Relaxed structures: Fm-3m Ag(111) on R-3m MgAl2Se4(0001)

7 cells of Ag(111) on 4 of MgAl2Se4(0001), with [3-1-2] along [1-210]; the film is strained by +1.5% and +1.5% in the plane and −0.9% along its normal. The learned potential PET-MAD placed the film on the substrate, for up to three pairs of terminations. DFT then relaxed up to 6 Å on each side of the interface, with the rest of the substrate held and the rest of the film rigid, and the same atoms of each slab alone.

The interface (Ag35Al16Mg8Se32), relaxed in r2SCAN+rVV10:
91
Lattice="7.7483 0 0 -3.8742 6.7102 0 0 0 48" pbc="T T F"
Se 1.94 1.104 6.682
Se 5.815 1.104 6.682
Se 0.003 4.459 6.682
Se 3.877 4.459 6.682
Al 0.003 2.222 7.741
Al 3.877 2.222 7.741
Al -1.935 5.577 7.741
Al 1.94 5.577 7.741
Se 0.001 2.236 10.025
Se 3.875 2.236 10.025
Se -1.936 5.591 10.025
Se 1.938 5.591 10.025
Mg 1.937 1.118 11.459
Mg 5.811 1.118 11.459
Mg 0 4.473 11.459
Mg 3.874 4.473 11.459
Se 0 0 12.891
Se 3.874 0 12.891
Se -1.937 3.355 12.891
Se 1.937 3.355 12.891
Al 0 0 15.176
Al 3.874 0 15.176
Al -1.937 3.355 15.176
Al 1.937 3.355 15.176
Se 1.937 1.118 16.228
Se 5.811 1.118 16.228
Se 0 4.473 16.228
Se 3.874 4.473 16.228
Se 0 0 19.547
Se 3.874 0 19.547
Se -1.937 3.355 19.547
Se 1.937 3.355 19.547
Al 1.937 1.118 20.599
Al 5.811 1.118 20.599
Al 0 4.473 20.599
Al 3.874 4.473 20.599
Se 1.937 1.118 22.884
Se 5.811 1.118 22.884
Se 0 4.473 22.884
Se 3.874 4.473 22.884
Mg 0 0 24.316
Mg 3.874 0 24.316
Mg -1.937 3.355 24.316
Mg 1.937 3.355 24.316
Se -0.001 2.237 25.746
Se 3.874 2.234 25.746
Se 1.939 5.591 25.745
Se -1.937 5.591 25.758
Al -0.002 2.238 28.031
Al 3.871 2.234 28.031
Al -1.939 5.59 28.045
Al 1.939 5.589 28.03
Se 7.743 0.007 29.094
Se 5.804 3.346 29.095
Se 1.936 3.354 29.092
Se 0.008 6.706 29.094
Ag -0.301 0.785 32.055
Ag 2.465 1.748 32.09
Ag 5.233 2.711 32.054
Ag 0.252 3.662 32.089
Ag 3.016 4.621 32.087
Ag -1.964 5.583 32.103
Ag 0.801 6.541 32.053
Ag 3.018 0.15 34.388
Ag 5.781 1.107 34.361
Ag 0.799 2.059 34.381
Ag 3.577 3.027 34.381
Ag -1.41 3.979 34.389
Ag 1.352 4.948 34.38
Ag 4.117 5.901 34.388
Ag 1.353 0.461 36.69
Ag 4.12 1.42 36.69
Ag -0.861 2.378 36.69
Ag 1.906 3.337 36.69
Ag 4.674 4.296 36.69
Ag -0.307 5.254 36.69
Ag 2.46 6.213 36.69
Ag -0.304 0.78 39.013
Ag 2.464 1.739 39.013
Ag 5.231 2.697 39.013
Ag 0.25 3.656 39.013
Ag 3.017 4.614 39.013
Ag -1.964 5.573 39.013
Ag 0.803 6.532 39.013
Ag 3.015 0.142 41.344
Ag 5.782 1.101 41.344
Ag 0.801 2.059 41.344
Ag 3.568 3.018 41.344
Ag -1.413 3.977 41.344
Ag 1.355 4.935 41.344
Ag 4.122 5.894 41.344

The strained slab of Fm-3m Ag(111) alone (Ag35), relaxed in r2SCAN+rVV10:
35
Lattice="7.7483 0 0 -3.8742 6.7102 0 0 0 22.4" pbc="T T F"
Ag -0.304 0.786 6.55
Ag 0.804 6.537 6.549
Ag 2.467 1.745 6.552
Ag 5.228 2.703 6.551
Ag 0.248 3.66 6.552
Ag 3.017 4.62 6.551
Ag -1.963 5.578 6.552
Ag 3.017 0.147 8.881
Ag 5.785 1.106 8.88
Ag 0.805 2.063 8.88
Ag 3.573 3.024 8.88
Ag -1.41 3.98 8.883
Ag 1.356 4.94 8.879
Ag 4.124 5.898 8.88
Ag 1.354 0.464 11.197
Ag 4.121 1.422 11.197
Ag -0.86 2.381 11.197
Ag 1.907 3.34 11.197
Ag 4.675 4.298 11.197
Ag -0.306 5.257 11.197
Ag 2.461 6.215 11.197
Ag -0.303 0.783 13.52
Ag 2.465 1.741 13.52
Ag 5.232 2.7 13.52
Ag 0.251 3.658 13.52
Ag 3.018 4.617 13.52
Ag -1.963 5.576 13.52
Ag 0.804 6.534 13.52
Ag 3.016 0.145 15.851
Ag 5.783 1.103 15.851
Ag 0.802 2.062 15.851
Ag 3.569 3.021 15.851
Ag -1.412 3.979 15.851
Ag 1.356 4.938 15.851
Ag 4.123 5.897 15.851
